Relaxed structures from a DFT study of Pt on Ga's site in GaAs (F-43m)

They can include metastable forms and reference structures, such as a clean host or a free molecule. Learned potentials proposed many of the starting structures, and made any amorphous part.

A periodic cell (As108Ga107Pt, charge -2, net moment 1 μB), relaxed in HSE06:
216
Lattice="0 0 -17.0037 17.0042 0 0 0 -17.0043 0" pbc="T T T"
Ga 14.173 -14.169 -17.001
Ga 0.004 -11.333 -16.993
Ga 11.338 -11.334 -17.002
Ga 2.836 -8.499 -17.001
Ga 14.176 -8.499 -16.993
Ga 0.004 -5.666 -16.999
Ga 2.835 -2.836 -17.001
As 1.415 -15.574 -15.591
As 7.084 -15.59 -15.589
As 12.753 -15.586 -15.587
As 4.253 -12.757 -15.589
As 9.921 -12.755 -15.588
As 15.588 -12.75 -15.581
As 1.42 -9.913 -15.577
As 7.089 -9.925 -15.593
As 12.758 -9.919 -15.582
As 4.252 -7.083 -15.581
As 9.933 -7.089 -15.596
As 15.593 -7.083 -15.577
As 1.42 -4.249 -15.58
As 7.085 -4.249 -15.586
As 12.748 -4.247 -15.592
As 4.252 -1.415 -15.584
As 9.916 -1.417 -15.589
As 15.585 -1.412 -15.59
Ga 2.828 -16.991 -14.18
Ga 14.173 -17 -14.167
Ga 0.005 -14.16 -14.161
Ga 5.668 -14.174 -14.168
Ga 11.339 -14.169 -14.167
Ga 2.845 -11.332 -14.165
Ga 8.506 -11.337 -14.169
Ga 14.181 -11.327 -14.159
Ga 5.677 -8.507 -14.17
Ga 11.346 -8.499 -14.164
Ga 8.522 -5.671 -14.187
Ga 14.169 -5.657 -14.171
Ga 5.655 -2.846 -14.156
Ga 11.335 -2.832 -14.169
Ga 17.002 -2.826 -14.166
Ga 8.497 -0.004 -14.167
Ga 0.022 -8.481 -14.143
Ga 2.84 -5.664 -14.148
As 4.252 -15.588 -12.751
As 9.918 -15.587 -12.755
As 15.587 -15.577 -12.753
As 7.088 -12.757 -12.756
As 12.759 -12.75 -12.752
As 4.255 -9.916 -12.751
As 9.931 -9.923 -12.756
As 7.123 -7.093 -12.788
As 9.922 -4.249 -12.753
As 15.579 -4.246 -12.761
As 1.416 -1.391 -12.776
As 7.083 -1.419 -12.75
As 12.75 -1.412 -12.755
As 1.421 -12.741 -12.743
As 15.597 -9.909 -12.743
As 1.429 -7.07 -12.72
As 12.763 -7.083 -12.747
As 4.253 -4.252 -12.731
Ga 5.69 -5.714 -11.352
Ga 11.337 -17.001 -11.334
Ga 2.837 -14.168 -11.329
Ga 8.502 -14.173 -11.334
Ga 14.179 -14.16 -11.331
Ga 0.025 -11.303 -11.311
Ga 5.677 -11.332 -11.339
Ga 11.347 -11.333 -11.332
Ga 8.508 -8.509 -11.342
Ga 14.197 -8.481 -11.314
Ga 2.901 -8.448 -11.291
Ga 11.341 -5.666 -11.331
Ga 0.03 -5.604 -11.306
Ga 2.782 -2.841 -11.334
Ga 8.497 -2.841 -11.326
Ga 14.174 -2.826 -11.338
Ga 5.657 -0.014 -11.323
Ga 17.001 0 -11.339
As 1.419 -15.59 -9.917
As 7.082 -15.589 -9.919
As 12.749 -15.574 -9.921
As 9.93 -12.76 -9.922
As 4.251 -12.743 -9.916
As 15.597 -12.741 -9.915
As 1.433 -9.873 -9.902
As 7.113 -9.941 -9.923
As 12.763 -9.913 -9.916
As 9.919 -7.085 -9.919
As 15.62 -7.07 -9.906
As 4.309 -7.037 -9.898
As 7.077 -4.257 -9.929
As 1.436 -4.225 -9.9
As 12.76 -4.249 -9.916
As 4.243 -1.439 -9.924
As 9.921 -1.415 -9.919
As 15.564 -1.391 -9.92
Ga 5.674 -8.493 -8.552
Pt 2.77 -5.742 -8.566
Ga 0.002 -2.84 -8.554
Ga 14.16 -16.991 -8.507
Ga 0.007 -14.168 -8.499
Ga 5.664 -14.169 -8.501
Ga 11.334 -14.172 -8.502
Ga 2.839 -11.308 -8.497
Ga 8.514 -11.347 -8.508
Ga 14.175 -11.332 -8.491
Ga 11.339 -8.499 -8.5
Ga 8.487 -5.67 -8.504
Ga 14.192 -5.664 -8.496
Ga 5.618 -2.895 -8.48
Ga 11.339 -2.836 -8.501
Ga 2.833 -0.023 -8.503
Ga 8.491 -0.01 -8.498
Ga 0.044 -8.448 -8.435
As 4.174 -4.357 -7.163
As 4.248 -15.592 -7.088
As 9.914 -15.59 -7.086
As 15.589 -15.588 -7.084
As 12.751 -12.757 -7.083
As 1.42 -12.743 -7.085
As 7.082 -12.748 -7.085
As 4.248 -9.883 -7.088
As 9.92 -9.92 -7.085
As 15.589 -9.916 -7.081
As 7.075 -7.089 -7.089
As 12.758 -7.083 -7.083
As 9.916 -4.252 -7.087
As 15.609 -4.252 -7.083
As 1.412 -1.439 -7.093
As 7.068 -1.435 -7.097
As 12.755 -1.415 -7.084
As 1.438 -7.037 -7.027
Ga 2.835 -14.169 -5.672
Ga 8.493 -14.172 -5.672
Ga 14.172 -14.174 -5.668
Ga 5.652 -11.315 -5.684
Ga 11.333 -11.338 -5.668
Ga 17.001 -11.332 -5.659
Ga 2.784 -8.492 -5.663
Ga 8.495 -8.492 -5.677
Ga 14.17 -8.507 -5.659
Ga 11.337 -5.667 -5.67
Ga 5.632 -5.647 -5.705
Ga 2.856 -2.895 -5.719
Ga 8.49 -2.837 -5.671
Ga 14.184 -2.846 -5.681
Ga 0.013 -0.014 -5.679
Ga 5.663 -0.015 -5.673
Ga 11.333 -0.004 -5.67
Ga 16.988 -5.714 -5.646
As 1.417 -15.589 -4.254
As 7.079 -15.594 -4.257
As 12.75 -15.59 -4.252
As 9.914 -12.757 -4.253
As 4.251 -12.748 -4.254
As 7.082 -9.915 -4.254
As 4.247 -7.089 -4.261
As 9.919 -7.085 -4.251
As 1.407 -4.257 -4.259
As 7.078 -4.259 -4.258
As 12.754 -4.249 -4.251
As 4.238 -1.435 -4.268
As 9.914 -1.419 -4.254
As 15.59 -1.419 -4.253
As 15.584 -12.757 -4.248
As 1.413 -9.941 -4.224
As 12.747 -9.925 -4.247
As 15.552 -7.093 -4.213
Ga 0.002 -14.173 -2.834
Ga 5.664 -14.172 -2.843
Ga 11.335 -14.171 -2.836
Ga 2.827 -11.347 -2.822
Ga 8.496 -11.334 -2.84
Ga 14.171 -11.336 -2.83
Ga 5.659 -8.492 -2.841
Ga 11.334 -8.501 -2.833
Ga 16.998 -8.509 -2.828
Ga 2.832 -5.67 -2.849
Ga 8.497 -5.663 -2.839
Ga 14.153 -5.671 -2.815
Ga 0.01 -2.841 -2.839
Ga 5.665 -2.837 -2.846
Ga 11.333 -2.835 -2.839
Ga 2.838 -0.01 -2.845
Ga 8.498 -0.002 -2.838
Ga 14.173 -0.004 -2.839
As 4.249 -15.59 -1.423
As 9.917 -15.589 -1.419
As 15.585 -15.588 -1.418
As 1.414 -12.76 -1.406
As 7.083 -12.757 -1.422
As 12.752 -12.755 -1.416
As 4.251 -9.92 -1.416
As 9.917 -9.922 -1.419
As 15.584 -9.923 -1.405
As 1.417 -7.085 -1.417
As 7.085 -7.085 -1.417
As 12.744 -7.089 -1.403
As 4.249 -4.252 -1.42
As 9.917 -4.25 -1.419
As 15.587 -4.249 -1.414
As 1.417 -1.415 -1.416
As 7.081 -1.419 -1.422
As 12.751 -1.417 -1.42
Ga 0.002 -17.001 0
Ga 2.834 -14.172 -0.002
Ga 8.5 -14.171 -0.001
Ga 5.668 -11.338 -0.003
Ga 8.503 -8.501 -0.002
Ga 5.666 -5.667 0.001
Ga 11.334 -5.663 -0.002
Ga 8.497 -2.835 -0.003
Ga 14.171 -2.832 -0.001
Ga 5.666 -0.004 -0.003
Ga 11.335 -0.001 -0.001

A periodic cell (As108Ga107Pt, charge -1), relaxed in HSE06:
216
Lattice="0 0 -17.0037 17.0042 0 0 0 -17.0043 0" pbc="T T T"
Ga 2.796 -14.286 -16.976
Ga 5.647 -11.352 -16.999
Ga 11.357 -5.654 -16.998
Ga 0.002 -5.617 -17.001
Ga 14.207 -2.721 -16.966
As 7.09 -15.583 -15.586
As 12.733 -15.589 -15.574
As 4.226 -12.792 -15.596
As 15.6 -12.835 -15.606
As 9.915 -12.739 -15.589
As 1.408 -9.938 -15.596
As 7.069 -9.917 -15.591
As 12.774 -9.934 -15.591
As 4.23 -7.07 -15.591
As 9.934 -7.089 -15.591
As 15.595 -7.066 -15.595
As 7.091 -4.266 -15.588
As 1.402 -4.168 -15.602
As 12.775 -4.215 -15.593
As 4.277 -1.418 -15.572
As 9.914 -1.421 -15.586
As 1.462 -15.789 -15.542
As 15.546 -1.238 -15.518
Ga 0.028 -14.286 -14.208
Ga 5.673 -14.166 -14.168
Ga 11.327 -14.163 -14.175
Ga 2.825 -11.359 -14.179
Ga 14.195 -11.383 -14.195
Ga 8.499 -11.323 -14.174
Ga 0 -8.502 -14.185
Ga 5.649 -8.496 -14.178
Ga 11.354 -8.51 -14.177
Ga 8.505 -5.684 -14.173
Ga 2.808 -5.622 -14.196
Ga 14.177 -5.648 -14.174
Ga 5.682 -2.845 -14.172
Ga 11.328 -2.84 -14.166
Ga 16.966 -2.737 -14.191
Ga 8.502 0 -14.168
Ga 14.08 -17 -14.082
Ga 2.919 -0.019 -14.085
As 9.914 -15.583 -12.75
As 1.408 -12.792 -12.778
As 12.755 -12.756 -12.755
As 7.087 -12.741 -12.755
As 4.239 -9.926 -12.765
As 9.924 -9.913 -12.757
As 15.591 -9.934 -12.775
As 1.413 -7.07 -12.774
As 7.078 -7.093 -12.757
As 12.763 -7.082 -12.763
As 9.914 -4.264 -12.753
As 4.249 -4.249 -12.755
As 15.593 -4.226 -12.765
As 4.302 -15.573 -12.702
As 15.568 -15.593 -12.729
As 1.432 -1.418 -12.727
As 7.091 -1.422 -12.749
As 12.695 -1.435 -12.696
Ga 0.005 -11.352 -11.357
Ga 2.826 -8.496 -11.355
Ga 14.178 -8.51 -11.353
Ga 16.997 -5.66 -11.35
Ga 11.307 -16.999 -11.306
Ga 2.836 -14.166 -11.331
Ga 8.501 -14.164 -11.338
Ga 14.173 -14.161 -11.324
Ga 5.663 -11.33 -11.341
Ga 11.341 -11.333 -11.342
Ga 8.502 -8.503 -11.338
Ga 5.663 -5.672 -11.341
Ga 11.341 -5.675 -11.339
Ga 2.832 -2.845 -11.322
Ga 8.504 -2.841 -11.336
Ga 14.167 -2.842 -11.328
Ga 0 -0.001 -11.328
Ga 5.694 -0.006 -11.31
As 1.418 -15.583 -9.914
As 7.095 -15.579 -9.909
As 12.749 -15.583 -9.913
As 4.249 -12.741 -9.917
As 9.92 -12.747 -9.923
As 15.588 -12.74 -9.914
As 1.413 -9.916 -9.935
As 7.084 -9.918 -9.92
As 12.756 -9.913 -9.925
As 4.247 -7.093 -9.926
As 9.919 -7.086 -9.92
As 15.59 -7.09 -9.931
As 1.415 -4.266 -9.913
As 7.082 -4.258 -9.922
As 12.753 -4.263 -9.914
As 4.255 -1.422 -9.913
As 9.906 -1.425 -9.905
As 15.585 -1.421 -9.913
Ga 8.501 -17.002 -8.503
Ga 0 -14.164 -8.501
Ga 5.666 -14.164 -8.504
Ga 11.336 -14.162 -8.502
Ga 2.83 -11.323 -8.506
Ga 8.502 -11.335 -8.503
Ga 14.173 -11.321 -8.499
Ga -0.001 -8.502 -8.502
Ga 5.666 -8.503 -8.502
Ga 11.338 -8.502 -8.502
Ga 2.831 -5.684 -8.499
Ga 8.502 -5.669 -8.502
Ga 14.174 -5.682 -8.503
Ga 0 -2.841 -8.501
Ga 5.668 -2.841 -8.5
Ga 11.339 -2.84 -8.501
Ga 2.836 0 -8.502
Ga 14.169 0 -8.501
As 4.254 -15.583 -7.09
As 9.905 -15.578 -7.099
As 15.586 -15.582 -7.089
As 1.415 -12.739 -7.089
As 7.081 -12.747 -7.084
As 12.752 -12.739 -7.09
As 4.247 -9.913 -7.08
As 9.919 -9.917 -7.085
As 15.59 -9.911 -7.073
As 1.413 -7.089 -7.07
As 7.084 -7.086 -7.085
As 12.756 -7.09 -7.079
As 4.25 -4.264 -7.09
As 9.922 -4.256 -7.082
As 15.588 -4.262 -7.087
As 1.418 -1.421 -7.09
As 7.099 -1.425 -7.098
As 12.75 -1.42 -7.088
Ga 5.698 -16.999 -5.698
Ga 2.829 -14.163 -5.677
Ga 8.503 -14.162 -5.668
Ga 14.166 -14.162 -5.675
Ga 5.662 -11.333 -5.663
Ga 11.34 -11.328 -5.664
Ga 16.997 -11.343 -5.654
Ga 2.826 -8.51 -5.65
Ga 8.502 -8.502 -5.666
Ga 14.178 -8.492 -5.65
Ga 5.665 -5.675 -5.663
Ga 11.342 -5.669 -5.662
Ga 2.838 -2.84 -5.676
Ga 8.503 -2.84 -5.665
Ga 14.176 -2.838 -5.674
Ga 0.001 0.001 -5.674
Ga 11.307 -0.002 -5.697
Ga 0.006 -5.654 -5.647
As 1.43 -15.589 -4.271
As 7.091 -15.583 -4.255
As 12.696 -15.568 -4.308
As 9.914 -12.739 -4.252
As 7.09 -4.263 -4.251
As 4.308 -1.435 -4.309
As 9.916 -1.42 -4.254
As 15.573 -1.407 -4.268
As 4.249 -12.756 -4.25
As 15.592 -12.776 -4.241
As 1.413 -9.934 -4.23
As 7.079 -9.913 -4.249
As 12.762 -9.919 -4.242
As 4.241 -7.082 -4.241
As 9.925 -7.09 -4.248
As 15.592 -7.068 -4.228
As 1.411 -4.215 -4.229
As 12.756 -4.246 -4.248
Ga 2.922 -17 -2.924
Ga 14.09 -16.995 -2.914
Ga 16.96 -14.266 -2.812
Ga 5.68 -14.161 -2.832
Ga 11.329 -14.162 -2.838
Ga 2.809 -11.383 -2.809
Ga 14.175 -11.355 -2.83
Ga 8.505 -11.321 -2.831
Ga 0 -8.502 -2.818
Ga 5.651 -8.51 -2.826
Ga 11.354 -8.492 -2.826
Ga 8.501 -5.681 -2.831
Ga 2.83 -5.648 -2.828
Ga 14.197 -5.619 -2.807
Ga 5.676 -2.841 -2.837
Ga 11.33 -2.838 -2.828
Ga 0.037 -2.722 -2.797
Ga 8.503 0 -2.835
As 15.537 -15.74 -1.468
As 1.486 -1.239 -1.459
As 4.275 -15.593 -1.436
As 9.915 -15.582 -1.419
As 1.398 -12.835 -1.404
As 12.764 -12.777 -1.412
As 7.09 -12.74 -1.416
As 4.229 -9.934 -1.414
As 9.931 -9.911 -1.415
As 15.595 -9.938 -1.409
As 1.409 -7.066 -1.409
As 7.073 -7.09 -1.414
As 12.776 -7.068 -1.413
As 9.917 -4.262 -1.416
As 4.239 -4.226 -1.411
As 15.606 -4.167 -1.398
As 7.091 -1.421 -1.419
As 12.737 -1.407 -1.431
Ga 14.192 -14.266 -0.044
Ga 8.503 -14.164 0
Ga 0 -11.387 0
Ga 11.351 -11.343 -0.008
Ga 2.819 -8.502 0
Ga 8.502 -8.502 -0.001
Ga 14.187 -8.502 0
Ga 5.654 -5.66 -0.007
Ga 8.503 -2.841 0
Ga 2.813 -2.737 -0.038
Ga 5.676 -0.001 0
Ga 11.33 0.001 0.001
Pt 16.999 -0.01 -0.006

A periodic cell (As108Ga107Pt, net moment 3 μB), relaxed in HSE06:
216
Lattice="0 0 -17.0037 17.0042 0 0 0 -17.0043 0" pbc="T T T"
Pt 0.008 -0.008 -16.996
As 1.409 -15.589 -15.595
As 7.084 -15.587 -15.587
As 12.754 -15.588 -15.587
As 4.253 -12.751 -15.584
As 9.919 -12.753 -15.587
As 15.587 -12.754 -15.587
As 1.416 -9.919 -15.587
As 7.085 -9.918 -15.586
As 12.753 -9.919 -15.587
As 4.25 -7.084 -15.587
As 9.918 -7.085 -15.586
As 15.587 -7.084 -15.587
As 7.084 -4.25 -15.587
As 12.751 -4.253 -15.584
As 1.415 -4.247 -15.588
As 4.247 -1.415 -15.588
As 9.918 -1.417 -15.587
As 15.59 -1.409 -15.595
Ga 2.83 -17.002 -14.174
Ga 14.17 -17.003 -14.171
Ga 5.669 -14.17 -14.169
Ga 11.337 -14.17 -14.17
Ga 17.003 -14.17 -14.171
Ga 2.834 -11.334 -14.17
Ga 8.503 -11.337 -14.17
Ga 14.17 -11.337 -14.17
Ga 0 -8.502 -14.17
Ga 5.667 -8.501 -14.17
Ga 11.336 -8.503 -14.17
Ga 2.833 -5.666 -14.171
Ga 8.501 -5.667 -14.17
Ga 14.17 -5.669 -14.169
Ga 5.666 -2.833 -14.171
Ga 11.334 -2.834 -14.17
Ga 17.002 -2.83 -14.174
Ga 8.502 0 -14.17
As 4.252 -15.585 -12.752
As 9.919 -15.587 -12.753
As 15.587 -15.588 -12.754
As 1.42 -12.751 -12.751
As 7.085 -12.753 -12.753
As 12.753 -12.753 -12.753
As 4.251 -9.918 -12.753
As 9.919 -9.919 -12.753
As 15.587 -9.919 -12.753
As 1.417 -7.084 -12.754
As 7.084 -7.084 -12.753
As 12.752 -7.085 -12.753
As 9.918 -4.251 -12.753
As 15.585 -4.252 -12.752
As 4.25 -4.25 -12.754
As 1.415 -1.415 -12.757
As 7.084 -1.417 -12.754
As 12.751 -1.42 -12.752
Ga 11.335 -17.002 -11.335
Ga 2.835 -14.17 -11.335
Ga 8.502 -14.17 -11.335
Ga 14.171 -14.171 -11.337
Ga 5.668 -11.336 -11.336
Ga 11.337 -11.337 -11.336
Ga 17.002 -11.335 -11.335
Ga 2.834 -8.501 -11.336
Ga 8.502 -8.502 -11.336
Ga 14.17 -8.503 -11.335
Ga 0 -5.668 -11.335
Ga 5.667 -5.667 -11.337
Ga 11.336 -5.668 -11.336
Ga 2.832 -2.833 -11.338
Ga 8.501 -2.834 -11.337
Ga 14.17 -2.835 -11.335
Ga 0 0 -11.338
Ga 5.668 0 -11.335
As 1.416 -15.587 -9.92
As 7.085 -15.587 -9.919
As 12.753 -15.587 -9.919
As 4.251 -12.753 -9.919
As 9.919 -12.753 -9.919
As 15.587 -12.753 -9.919
As 1.418 -9.918 -9.919
As 7.085 -9.919 -9.919
As 12.753 -9.919 -9.919
As 4.251 -7.084 -9.919
As 9.919 -7.085 -9.919
As 15.587 -7.085 -9.919
As 7.084 -4.251 -9.92
As 12.752 -4.251 -9.919
As 1.416 -4.25 -9.92
As 4.25 -1.417 -9.92
As 9.918 -1.418 -9.919
As 15.587 -1.417 -9.92
Ga 8.503 -17.002 -8.501
Ga 0 -14.171 -8.502
Ga 5.668 -14.17 -8.502
Ga 11.337 -14.17 -8.501
Ga 2.834 -11.336 -8.501
Ga 8.502 -11.336 -8.502
Ga 14.17 -11.337 -8.501
Ga 5.668 -8.502 -8.502
Ga 11.336 -8.502 -8.502
Ga 17.002 -8.503 -8.501
Ga 2.834 -5.667 -8.503
Ga 8.502 -5.668 -8.502
Ga 14.17 -5.669 -8.502
Ga 0 -2.834 -8.502
Ga 5.667 -2.834 -8.503
Ga 11.336 -2.834 -8.501
Ga 2.834 0 -8.502
Ga 14.171 0 -8.502
As 4.25 -15.587 -7.085
As 9.92 -15.587 -7.084
As 15.587 -15.587 -7.085
As 1.416 -12.753 -7.085
As 7.085 -12.753 -7.085
As 12.753 -12.753 -7.084
As 4.251 -9.919 -7.085
As 9.919 -9.919 -7.085
As 15.587 -9.92 -7.084
As 1.418 -7.085 -7.086
As 7.085 -7.085 -7.085
As 12.753 -7.085 -7.085
As 4.251 -4.251 -7.086
As 9.919 -4.251 -7.085
As 15.587 -4.251 -7.085
As 1.416 -1.416 -7.086
As 7.085 -1.418 -7.086
As 12.753 -1.417 -7.085
Ga 5.669 -17.002 -5.669
Ga 2.834 -14.17 -5.667
Ga 8.503 -14.17 -5.667
Ga 14.171 -14.171 -5.667
Ga 0 -11.337 -5.667
Ga 5.668 -11.336 -5.668
Ga 11.337 -11.337 -5.667
Ga 2.834 -8.503 -5.668
Ga 8.502 -8.502 -5.668
Ga 14.17 -8.503 -5.667
Ga 5.668 -5.668 -5.668
Ga 11.337 -5.668 -5.668
Ga 17.002 -5.669 -5.669
Ga 2.834 -2.834 -5.67
Ga 8.503 -2.834 -5.668
Ga 14.17 -2.834 -5.667
Ga 0 0 -5.666
Ga 11.337 0 -5.667
As 1.417 -15.587 -4.25
As 7.085 -15.587 -4.251
As 4.251 -12.753 -4.251
As 9.92 -12.753 -4.251
As 1.417 -9.919 -4.251
As 7.085 -9.919 -4.251
As 12.753 -9.92 -4.251
As 4.251 -7.085 -4.252
As 9.919 -7.085 -4.251
As 15.587 -7.085 -4.251
As 1.419 -4.253 -4.253
As 7.085 -4.251 -4.252
As 12.753 -4.251 -4.251
As 4.252 -1.42 -4.253
As 9.919 -1.417 -4.251
As 15.587 -1.417 -4.25
As 12.755 -15.587 -4.249
As 15.587 -12.755 -4.249
Ga 2.833 -17.003 -2.834
Ga 0.001 -14.176 -2.828
Ga 5.667 -14.17 -2.834
Ga 11.338 -14.171 -2.833
Ga 2.834 -11.337 -2.834
Ga 8.503 -11.337 -2.834
Ga 14.171 -11.338 -2.833
Ga 0 -8.502 -2.833
Ga 5.669 -8.502 -2.834
Ga 11.337 -8.503 -2.834
Ga 2.835 -5.669 -2.834
Ga 8.502 -5.669 -2.834
Ga 14.171 -5.668 -2.834
Ga 5.669 -2.835 -2.834
Ga 11.337 -2.834 -2.834
Ga 17.002 -2.833 -2.834
Ga 8.502 0 -2.833
Ga 14.176 -0.001 -2.828
As 4.249 -15.587 -1.417
As 9.919 -15.587 -1.417
As 15.605 -15.605 -1.4
As 1.417 -12.754 -1.417
As 7.085 -12.753 -1.417
As 12.755 -12.755 -1.418
As 4.251 -9.919 -1.417
As 9.92 -9.92 -1.417
As 15.587 -9.92 -1.417
As 1.416 -7.084 -1.417
As 7.085 -7.085 -1.417
As 12.753 -7.085 -1.417
As 4.252 -4.252 -1.419
As 9.919 -4.251 -1.417
As 15.587 -4.25 -1.417
As 1.408 -1.409 -1.415
As 7.084 -1.417 -1.417
As 12.754 -1.417 -1.417
Ga 2.833 -14.17 -0.002
Ga 8.502 -14.171 0
Ga 14.176 -14.176 0.001
Ga 0.001 -11.338 0
Ga 5.669 -11.335 -0.002
Ga 11.338 -11.338 0
Ga 2.834 -8.502 0
Ga 8.503 -8.503 -0.002
Ga 14.171 -8.503 0
Ga 0 -5.666 0
Ga 5.668 -5.668 0
Ga 11.335 -5.669 -0.002
Ga 2.83 -2.83 -0.003
Ga 8.502 -2.834 0
Ga 14.17 -2.833 -0.002
Ga 5.666 0 0
Ga 11.338 0 0
